Relaxed surfaces of HfAlGa2 (P-3m1)

Miller indices refer to the conventional cell with roughly a = 5.7 Å, c = 7.0 Å. A slab's termination, or an adsorbate's site, needn't be the most stable one. Unless it was free, the lattice is the bulk crystal's, which may come from another functional.

A (0001) slab (6 Al, 12 Ga and 6 Hf atoms), relaxed in RPBE:
24
Lattice="5.8532 0 0 -2.9266 5.069 0 0 0 27.025" pbc="T T F"
Ga 0 1.692 7.35
Ga -1.461 4.223 7.35
Ga 1.461 4.223 7.35
Hf 2.927 1.69 7.674
Al -1.434 2.552 9.9
Al 1.434 2.552 9.9
Al 0 5.035 9.9
Hf 0 0 10.059
Ga 1.479 0.854 12.306
Ga 4.374 0.854 12.306
Ga 2.927 3.361 12.306
Hf 0 3.379 12.358
Ga 0 1.708 14.719
Hf 2.927 1.69 14.667
Ga -1.447 4.215 14.719
Ga 1.447 4.215 14.719
Hf 0 0 16.966
Al 2.927 0.034 17.125
Al 1.493 2.517 17.125
Al 4.36 2.517 17.125
Hf 0 3.379 19.351
Ga 1.465 0.846 19.675
Ga 4.388 0.846 19.675
Ga 2.927 3.377 19.675

A (0001) slab with H added as an adsorbate (18 Al, 36 Ga, 1 H and 18 Hf atoms), relaxed in RPBE with the first 36 atoms held:
73
Lattice="0 10.138 0 -8.7797 5.069 0 0 0 27.025" pbc="T T F"
Ga 0 1.692 6.1
Ga -7.314 4.223 6.1
Ga -4.392 4.223 6.1
Ga -1.461 4.223 6.1
Ga -2.927 6.761 6.1
Ga -7.319 9.292 6.1
Ga -4.388 9.292 6.1
Ga -1.465 9.292 6.1
Ga -5.853 11.83 6.1
Hf -2.927 1.69 6.424
Hf -5.853 6.759 6.424
Hf 0 6.759 6.424
Al -4.419 2.552 8.65
Al -1.434 2.552 8.65
Al -5.853 5.035 8.65
Al 0 5.035 8.65
Al -7.346 7.621 8.65
Al -4.36 7.621 8.65
Al -1.493 7.621 8.65
Al -2.927 10.104 8.65
Al -7.287 12.69 8.65
Hf 0 0 8.809
Hf -2.927 5.069 8.809
Hf -5.853 10.138 8.809
Ga -1.479 0.854 11.056
Hf -5.853 3.379 11.108
Ga -2.927 3.361 11.056
Hf 0 3.379 11.108
Ga -7.301 5.923 11.056
Ga -4.406 5.923 11.056
Ga -1.447 5.923 11.056
Ga -5.853 8.43 11.056
Hf -2.927 8.448 11.108
Ga 0 8.43 11.056
Ga -7.332 10.992 11.056
Ga -4.374 10.992 11.056
Hf -2.929 1.694 13.411
Hf -5.85 6.761 13.412
Hf -8.776 11.83 13.402
Ga -0.005 1.709 13.464
Ga -4.401 4.218 13.47
Ga -1.447 4.218 13.477
Ga -2.925 6.78 13.476
Ga -7.333 9.28 13.456
Ga -4.363 9.28 13.465
Ga -1.49 9.281 13.47
Ga -5.852 11.853 13.463
Ga -7.307 14.351 13.459
Hf -5.849 10.14 15.692
Hf -0.005 10.135 15.715
Al -5.878 5.063 15.828
Hf -2.938 5.09 15.758
Al -8.775 10.144 15.842
Al -1.508 2.513 15.873
Al -7.298 7.586 15.862
Al -4.43 7.59 15.874
Al -1.44 7.597 15.856
Al -2.929 10.153 15.875
Al -7.363 12.643 15.877
Al -4.355 12.651 15.88
Hf -0.014 3.349 18.093
Hf -2.944 8.375 18.133
Hf -5.857 13.5 18.097
Ga -4.475 5.853 18.317
Ga -1.347 5.884 18.292
Ga -7.332 5.917 18.437
Ga -5.905 8.483 18.376
Ga -1.478 10.948 18.418
Ga -7.297 10.964 18.413
Ga -4.386 10.954 18.426
Ga -2.921 3.355 18.481
Ga -8.773 13.503 18.465
H -3.453 6.907 19.417

A (0001) slab with H added as an adsorbate (18 Al, 36 Ga, 1 H and 18 Hf atoms), relaxed in RPBE with the first 36 atoms held:
73
Lattice="0 10.138 0 -8.7797 5.069 0 0 0 27.025" pbc="T T F"
Ga 0 1.692 6.1
Ga -7.314 4.223 6.1
Ga -4.392 4.223 6.1
Ga -1.461 4.223 6.1
Ga -2.927 6.761 6.1
Ga -7.319 9.292 6.1
Ga -4.388 9.292 6.1
Ga -1.465 9.292 6.1
Ga -5.853 11.83 6.1
Hf -2.927 1.69 6.424
Hf -5.853 6.759 6.424
Hf 0 6.759 6.424
Al -4.419 2.552 8.65
Al -1.434 2.552 8.65
Al -5.853 5.035 8.65
Al 0 5.035 8.65
Al -7.346 7.621 8.65
Al -4.36 7.621 8.65
Al -1.493 7.621 8.65
Al -2.927 10.104 8.65
Al -7.287 12.69 8.65
Hf 0 0 8.809
Hf -2.927 5.069 8.809
Hf -5.853 10.138 8.809
Ga -1.479 0.854 11.056
Hf -5.853 3.379 11.108
Ga -2.927 3.361 11.056
Hf 0 3.379 11.108
Ga -7.301 5.923 11.056
Ga -4.406 5.923 11.056
Ga -1.447 5.923 11.056
Ga -5.853 8.43 11.056
Hf -2.927 8.448 11.108
Ga 0 8.43 11.056
Ga -7.332 10.992 11.056
Ga -4.374 10.992 11.056
Hf -5.856 6.757 13.408
Hf -0.006 6.755 13.409
Hf -2.929 11.826 13.408
Ga -4.41 4.212 13.474
Ga -1.45 4.213 13.47
Ga -8.775 6.775 13.46
Ga -2.929 6.776 13.47
Ga -7.337 9.283 13.465
Ga -4.374 9.289 13.46
Ga -1.483 9.28 13.465
Ga -5.856 11.855 13.467
Ga -7.295 14.346 13.467
Hf -2.942 5.06 15.746
Hf -5.857 10.145 15.708
Hf -8.776 15.201 15.708
Al -1.457 2.517 15.831
Al -4.402 7.617 15.831
Al -5.859 5.098 15.866
Al -0.003 5.108 15.876
Al -7.281 7.585 15.878
Al -1.431 7.581 15.876
Al -2.924 10.178 15.878
Al -7.334 12.662 15.864
Al -4.367 12.652 15.866
Hf -5.81 3.404 18.127
Hf -0.001 3.385 18.099
Hf -2.922 8.444 18.099
Ga -2.854 3.282 18.303
Ga -4.438 6.025 18.303
Ga -7.344 5.927 18.438
Ga -5.875 8.478 18.44
Ga -1.449 10.949 18.44
Ga -7.316 11.001 18.416
Ga -4.392 10.952 18.438
Ga -8.763 13.509 18.416
Ga -1.468 5.911 18.462
H -4.379 4.23 19.278

A (0001) slab with H added as an adsorbate (18 Al, 36 Ga, 1 H and 18 Hf atoms), relaxed in RPBE with the first 36 atoms held:
73
Lattice="0 10.138 0 -8.7797 5.069 0 0 0 27.025" pbc="T T F"
Ga 0 1.692 6.1
Ga -7.314 4.223 6.1
Ga -4.392 4.223 6.1
Ga -1.461 4.223 6.1
Ga -2.927 6.761 6.1
Ga -7.319 9.292 6.1
Ga -4.388 9.292 6.1
Ga -1.465 9.292 6.1
Ga -5.853 11.83 6.1
Hf -2.927 1.69 6.424
Hf -5.853 6.759 6.424
Hf 0 6.759 6.424
Al -4.419 2.552 8.65
Al -1.434 2.552 8.65
Al -5.853 5.035 8.65
Al 0 5.035 8.65
Al -7.346 7.621 8.65
Al -4.36 7.621 8.65
Al -1.493 7.621 8.65
Al -2.927 10.104 8.65
Al -7.287 12.69 8.65
Hf 0 0 8.809
Hf -2.927 5.069 8.809
Hf -5.853 10.138 8.809
Ga -1.479 0.854 11.056
Hf -5.853 3.379 11.108
Ga -2.927 3.361 11.056
Hf 0 3.379 11.108
Ga -7.301 5.923 11.056
Ga -4.406 5.923 11.056
Ga -1.447 5.923 11.056
Ga -5.853 8.43 11.056
Hf -2.927 8.448 11.108
Ga 0 8.43 11.056
Ga -7.332 10.992 11.056
Ga -4.374 10.992 11.056
Hf -2.927 1.69 13.407
Hf -5.853 6.759 13.407
Hf 0 6.759 13.407
Ga 0 1.719 13.473
Ga -7.301 4.217 13.466
Ga -4.404 4.214 13.466
Ga -1.438 4.21 13.473
Ga -2.925 6.776 13.466
Ga -7.342 9.279 13.473
Ga -4.376 9.283 13.466
Ga -1.479 9.286 13.466
Ga -5.855 11.845 13.466
Hf 0 0.014 15.705
Hf -2.914 5.062 15.705
Hf -5.865 10.131 15.705
Al -1.506 2.51 15.882
Al -5.849 5.102 15.874
Al 0 5.118 15.882
Al -7.274 7.579 15.882
Al -4.417 7.583 15.874
Al -1.432 7.591 15.874
Al -2.931 10.171 15.874
Al -7.348 12.66 15.874
Al -4.363 12.652 15.874
Hf -5.853 3.379 18.101
Hf -2.927 8.448 18.101
Hf 0 3.379 18.203
Ga -2.932 3.379 18.448
Ga -7.314 5.909 18.448
Ga -4.395 5.917 18.43
Ga -1.466 5.918 18.448
Ga -5.848 8.448 18.448
Ga 0 8.443 18.43
Ga -7.314 10.987 18.448
Ga -4.385 10.986 18.43
Ga -1.466 10.978 18.448
H 0 3.379 20.07

A (0001) slab with CO added as an adsorbate (18 Al, 1 C, 36 Ga, 18 Hf and 1 O atoms), relaxed in RPBE with the first 36 atoms held:
74
Lattice="0 10.138 0 -8.7797 5.069 0 0 0 27.025" pbc="T T F"
Ga 0 1.692 6.1
Ga -7.314 4.223 6.1
Ga -4.392 4.223 6.1
Ga -1.461 4.223 6.1
Ga -2.927 6.761 6.1
Ga -7.319 9.292 6.1
Ga -4.388 9.292 6.1
Ga -1.465 9.292 6.1
Ga -5.853 11.83 6.1
Hf -2.927 1.69 6.424
Hf -5.853 6.759 6.424
Hf 0 6.759 6.424
Al -4.419 2.552 8.65
Al -1.434 2.552 8.65
Al -5.853 5.035 8.65
Al 0 5.035 8.65
Al -7.346 7.621 8.65
Al -4.36 7.621 8.65
Al -1.493 7.621 8.65
Al -2.927 10.104 8.65
Al -7.287 12.69 8.65
Hf 0 0 8.809
Hf -2.927 5.069 8.809
Hf -5.853 10.138 8.809
Ga -1.479 0.854 11.056
Hf -5.853 3.379 11.108
Ga -2.927 3.361 11.056
Hf 0 3.379 11.108
Ga -7.301 5.923 11.056
Ga -4.406 5.923 11.056
Ga -1.447 5.923 11.056
Ga -5.853 8.43 11.056
Hf -2.927 8.448 11.108
Ga 0 8.43 11.056
Ga -7.332 10.992 11.056
Ga -4.374 10.992 11.056
Hf -2.926 1.689 13.405
Hf -5.853 6.759 13.405
Hf -0.001 6.758 13.405
Ga -7.295 4.212 13.47
Ga -4.411 4.212 13.47
Ga -1.446 4.212 13.47
Ga -8.778 6.779 13.47
Ga -2.928 6.779 13.47
Ga -7.335 9.284 13.47
Ga -4.371 9.284 13.47
Ga -1.48 9.281 13.47
Ga -5.853 11.852 13.469
Hf -8.763 5.059 15.718
Hf -2.944 5.059 15.718
Hf -5.853 10.157 15.718
Al -4.333 2.501 15.866
Al -1.481 2.511 15.871
Al -5.853 5.135 15.866
Al -0.012 5.096 15.871
Al -7.287 7.6 15.871
Al -4.419 7.6 15.871
Al -1.446 7.58 15.871
Al -2.915 10.165 15.871
Al -7.374 12.639 15.866
Hf -0.001 3.379 18.106
Hf -2.926 8.449 18.106
Hf -5.854 13.516 18.14
Ga -1.462 0.844 18.442
Ga -2.905 3.37 18.403
Ga -7.32 5.938 18.404
Ga -4.387 5.938 18.404
Ga -1.465 5.913 18.442
Ga -0.022 8.439 18.403
Ga -5.853 8.45 18.443
Ga -7.336 10.968 18.403
Ga -4.37 10.968 18.403
C -5.855 13.517 20.37
O -5.855 13.517 21.527
